Relaxed structures from a DFT study of Zr on Si's site next to interstitial O in SiO2 (P3221)

They can include metastable forms, forms that only their symmetry keeps from distorting, and reference structures, such as a clean host or a free molecule. Many lattices were held, and may come from another functional. Learned potentials proposed many of the starting structures, and made any amorphous part.

A supercell with the defect (97 O, 47 Si and 1 Zr atoms, charge -2), relaxed in r2SCAN:
145
Lattice="-12.2981 4.2602 0 -2.4596 -12.7805 0 7.3788 4.2602 10.8321" pbc="T T T"
Si -8.528 -6.268 0.021
Si -13.488 -6.188 0.103
Si -11.07 -2.06 0.06
Si -8.508 2.323 0.089
O -4.708 -1.379 0.461
O -4.64 -10.243 0.66
O -7.079 -6.067 0.691
O -2.195 -6.042 0.661
O -12.024 -5.937 0.722
O -12.054 2.43 0.653
O -7.039 2.513 0.735
O -9.671 -1.731 0.769
O -7.118 -2.301 1.015
O -4.628 -6.837 1.122
O -12.07 -2.742 1.139
O -2.3 -2.345 1.089
O -9.558 -6.768 1.155
O -4.587 1.692 1.151
O -2.194 -10.908 1.289
O -9.527 1.825 1.255
Si -3.797 -2.038 1.612
Si -6.049 -6.564 1.835
Si -1.184 -6.591 1.804
Si -10.993 -6.496 1.832
Si -8.522 -2.224 1.78
Si -6.029 1.928 1.835
Si -11.018 2.019 1.816
Si -3.687 -10.721 1.877
O -4.51 -3.409 2.046
O -8.934 -3.661 2.416
O -11.533 -7.873 2.465
O -6.576 -7.932 2.507
O -1.791 -7.913 2.489
O 0.811 -3.619 2.492
O -6.564 0.548 2.471
O -1.748 0.665 2.504
O -0.956 -5.46 2.931
O -3.677 -1.072 2.912
O 1.288 -1.08 2.948
O -10.867 -5.373 2.982
O -5.895 -5.427 2.965
O -8.452 -1.176 3.015
O -5.911 2.999 3.034
O -3.69 -9.613 3.054
Si -4.909 -4.214 3.386
Si -9.878 -4.256 3.596
Si -0.108 -4.287 3.631
Si -2.711 0.003 3.629
Si -10.021 4.271 3.604
Si -7.534 -8.556 3.658
Si -2.716 -8.487 3.689
Si -7.476 -0.067 3.654
O -3.49 -4.747 3.956
O -8.598 -7.463 4.173
O -10.788 -3.083 4.234
O -3.595 -7.318 4.344
O -1.067 -3.177 4.301
O -8.38 1.081 4.34
O -3.634 1.126 4.324
O 1.368 1.157 4.266
O -5.762 -3.241 4.351
O -8.973 -4.911 4.747
O -9.073 3.594 4.722
O -1.741 -9.146 4.793
O 0.871 -4.861 4.777
O -6.517 -0.741 4.763
O -1.793 -0.707 4.755
O -4.15 3.645 4.858
Si -3.362 -5.893 5.125
Si -8.506 -6.345 5.371
Si 1.424 -6.236 5.408
Si -1.202 -2.042 5.442
Si -8.535 2.256 5.436
Si 1.261 2.266 5.438
Si -5.971 -2.095 5.456
Si -3.67 2.244 5.504
O -1.886 -5.955 5.812
O -7.044 -6.293 5.921
O -9.405 -1.702 6.026
O -4.52 -5.491 6.108
O 0.254 -1.73 6.071
O -2.197 2.405 6.114
O -7.109 2.543 6.13
O 2.715 2.524 6.078
O -4.571 -1.76 6.172
O -7.125 6.008 6.509
O 0.459 -6.73 6.597
O -7.013 -2.575 6.597
O -2.157 -2.552 6.649
O 2.722 -2.457 6.584
O 0.267 1.696 6.563
O -4.688 1.748 6.66
Si -1.073 -6.512 7.112
Si -8.478 -2.308 7.205
Si 1.271 -2.202 7.238
Si 3.752 1.991 7.198
Zr -5.59 -6.768 7.271
Si -3.598 -2.292 7.347
Si -6.155 1.947 7.295
Si -1.171 1.918 7.271
O -1.479 4.97 7.414
O -9.089 -3.692 7.747
O -1.54 -7.872 7.791
O -6.685 0.496 7.787
O -1.674 0.473 7.815
O 3.243 0.598 7.84
O 0.805 -3.594 7.899
O -4.314 4.482 7.906
O -4.13 -3.606 8.076
O -1.095 -5.344 8.257
O 3.846 -5.525 8.448
O 1.318 -1.069 8.389
O 3.84 3.084 8.386
O -3.54 -1.163 8.501
O -1.044 2.869 8.54
O -6.219 2.893 8.605
O -5.921 -5.46 8.733
Si -0.441 4.442 8.67
Si 2.329 -8.538 8.969
Si -0.178 -4.258 8.998
Si -7.568 -0.048 9.03
Si 2.286 0.061 9.031
Si -2.574 -0.008 9.06
Si -5.237 4.096 9.117
Si -5.054 -4.232 9.247
O 1.444 -7.37 9.637
O 3.796 -3.134 9.624
O 1.42 1.264 9.636
O -1.094 -3.108 9.669
O -3.482 1.18 9.657
O -6.131 5.324 9.695
O -1.139 5.527 9.74
O -6.041 -3.075 9.813
O 0.627 3.849 9.966
O 5.788 3.652 10.091
O 0.722 -4.919 10.173
O -6.626 -0.563 10.241
O -1.633 -0.595 10.24
O 3.198 -0.637 10.177
O -4.056 -4.718 10.436
O -4.366 3.565 10.387
Si 1.203 2.543 10.635
Si 1.301 -6.282 10.812
Si 3.741 -2.019 10.802
Si 6.181 2.25 10.786
